Relaxed structures from a DFT study of the 180° domain wall on (21-30) in wurtzite Al0.954Sc0.046N

They can include metastable forms and reference structures, such as a clean host or a free molecule. Learned potentials proposed many of the starting structures, and made any amorphous part.

The alloy with the wall at one place (Al103N108Sc5), relaxed in r2SCAN+rVV10:
216
Lattice="9.9676 0 0 0 8.2655 0 -0.0178 2.9287 27.7019" pbc="T T T"
N 7.638 0.233 0.34
N 2.664 0.231 0.377
Al 9.557 0.204 0.395
Al 4.576 0.259 0.374
Al 2.089 1.962 0.742
N 5.17 1.999 0.709
Al 7.085 1.969 0.716
N 0.188 1.887 0.845
N 2.667 5.558 1.403
Al 4.587 5.569 1.415
N 7.595 5.575 1.435
Al 9.525 5.589 1.451
N 0.187 7.309 1.741
Al 2.069 7.309 1.707
N 5.147 7.337 1.721
Al 7.038 7.346 1.685
N 2.676 2.6 2.408
Al 4.565 2.601 2.391
N 7.646 2.605 2.383
Al 9.539 2.582 2.447
Al 7.041 4.343 2.729
N 0.176 4.356 2.73
Al 2.07 4.365 2.722
N 5.145 4.365 2.746
N 7.691 8.018 3.307
N 2.624 7.917 3.42
Al 4.525 7.923 3.42
Al 9.571 7.948 3.416
N 0.176 1.433 3.814
Al 2.069 1.427 3.77
N 5.147 1.418 3.757
Al 7.052 1.446 3.752
N 7.689 4.796 4.425
N 2.62 4.948 4.441
Al 4.523 4.947 4.442
Al 9.568 4.912 4.45
N 0.105 6.724 4.797
Al 2.05 6.726 4.783
N 5.04 6.726 4.78
Sc 7.121 6.727 4.788
N 2.664 2.006 5.464
Al 4.562 2.001 5.462
N 7.631 1.97 5.486
Al 9.536 1.999 5.498
Al 7.049 3.734 5.819
N 0.17 3.763 5.831
Al 2.065 3.767 5.811
N 5.143 3.773 5.795
N 2.621 7.317 6.493
Al 4.526 7.318 6.494
Al 9.564 7.327 6.541
N 7.684 7.36 6.649
Al 2.063 0.83 6.816
N 5.141 0.816 6.821
N 0.17 0.831 6.851
Al 7.045 0.832 6.874
N 2.654 4.369 7.503
Al 4.555 4.367 7.491
N 7.633 4.368 7.513
Al 9.539 4.366 7.521
N 5.137 6.132 7.844
N 0.17 6.125 7.877
Al 2.063 6.13 7.858
Al 7.046 6.132 7.899
N 2.654 1.42 8.497
Al 4.554 1.415 8.516
Al 9.534 1.421 8.545
N 7.634 1.438 8.56
N 5.141 3.189 8.838
N 0.16 3.187 8.88
Al 2.062 3.18 8.854
Al 7.042 3.196 8.881
Al 4.551 6.72 9.546
N 2.647 6.733 9.559
N 7.637 6.721 9.59
Al 9.538 6.725 9.57
N 0.153 8.499 9.898
Al 2.058 8.516 9.85
N 5.15 8.477 9.854
Al 7.046 8.494 9.891
N 2.642 3.777 10.545
Al 4.548 3.779 10.53
N 7.643 3.791 10.574
Al 9.536 3.784 10.577
N 0.157 5.55 10.934
Al 2.059 5.524 10.899
N 5.143 5.544 10.907
Al 7.04 5.544 10.928
Al 4.569 9.106 11.527
N 2.687 9.189 11.474
N 7.611 9.08 11.595
Al 9.508 9.088 11.595
N 5.191 2.572 11.8
N 0.119 2.594 11.944
Al 2.025 2.617 11.908
Al 7.064 2.592 11.91
N 2.694 5.97 12.606
Al 4.571 6.126 12.62
N 7.612 6.143 12.626
Al 9.503 6.136 12.632
N 0.071 7.909 12.969
Sc 2.137 7.907 12.977
N 5.071 7.935 12.96
Al 7.014 7.91 12.961
N 2.522 3.137 13.666
Sc 4.597 3.174 13.675
N 7.588 3.177 13.658
Al 9.51 3.184 13.668
Al 2.02 4.905 13.976
N 0.093 4.955 13.987
Al 7.086 4.973 13.992
N 5.19 5.081 14.015
N 7.61 8.491 14.635
Al 4.575 8.484 14.728
Al 9.518 8.522 14.659
N 2.668 8.552 14.825
N 0.095 2.001 15.031
Al 7.081 1.96 15.031
N 5.191 1.894 15.132
Al 2.019 1.988 15.053
N 2.146 5.536 15.764
N 7.19 5.547 15.797
Al 0.227 5.566 15.78
Al 5.27 5.56 15.81
Al 7.72 7.306 16.088
N 9.645 7.317 16.113
Al 2.748 7.262 16.163
N 4.653 7.258 16.15
Al 0.217 2.606 16.824
N 2.136 2.607 16.824
N 7.2 2.607 16.795
Al 5.273 2.583 16.854
Al 2.75 4.348 17.101
N 4.644 4.339 17.105
Al 7.758 4.34 17.11
N 9.643 4.374 17.13
N 7.092 8.011 17.684
Al 0.291 7.911 17.791
N 2.186 7.904 17.831
Al 5.222 7.932 17.79
Al 2.746 9.685 18.146
Al 7.744 9.699 18.134
N 4.639 9.684 18.178
N 9.638 9.664 18.155
N 7.093 4.795 18.804
Al 0.297 4.945 18.827
N 2.201 4.944 18.826
Al 5.214 4.908 18.828
Al 2.769 6.717 19.185
N 4.71 6.717 19.181
Sc 7.664 6.721 19.171
N 9.742 6.72 19.156
N 7.148 10.223 19.867
Al 0.258 10.254 19.856
N 2.155 10.256 19.858
Al 5.241 10.251 19.876
Al 7.731 3.724 20.194
Al 2.748 3.756 20.195
N 4.644 3.752 20.207
N 9.639 3.762 20.175
Al 0.289 7.311 20.861
N 2.191 7.309 20.888
Al 5.213 7.318 20.921
N 7.09 7.354 21.025
Al 2.746 9.085 21.222
N 4.639 9.088 21.233
N 9.639 9.068 21.211
Al 7.732 9.088 21.257
Al 0.249 4.353 21.879
N 2.151 4.353 21.892
Al 5.238 4.354 21.899
N 7.147 4.359 21.89
Al 2.745 6.115 22.247
N 9.637 6.131 22.195
N 4.637 6.111 22.252
Al 7.731 6.127 22.27
Al 0.254 9.659 22.91
N 2.155 9.668 22.923
Al 5.235 9.674 22.93
N 7.139 9.689 22.942
Al 2.746 3.174 23.248
N 9.632 3.154 23.22
N 4.645 3.176 23.255
Al 7.732 3.181 23.252
Al 0.255 6.719 23.89
N 2.159 6.712 23.945
Al 5.228 6.721 23.94
N 7.122 6.726 23.952
Al 2.743 8.482 24.277
N 4.642 8.487 24.281
Al 7.726 8.488 24.28
N 9.634 8.484 24.279
Al 0.261 3.755 24.907
N 7.118 3.767 24.944
N 2.159 3.768 24.95
Al 5.228 3.761 24.959
N 9.578 5.482 25.122
Al 2.753 5.53 25.315
N 4.66 5.534 25.306
Al 7.707 5.522 25.258
Al 0.262 9.126 25.977
N 2.156 9.073 25.984
Al 5.234 9.092 25.981
N 7.119 9.096 25.969
Al 2.732 10.838 26.287
N 4.653 10.843 26.291
Al 7.724 10.848 26.261
N 9.65 10.879 26.27
Sc 0.086 6.141 26.995
N 2.207 6.119 27.01
N 7.234 6.145 26.988
Al 5.251 6.153 26.981
Al 2.75 7.873 27.322
N 4.685 7.895 27.325
Al 7.685 7.947 27.333
N 9.584 8.072 27.352
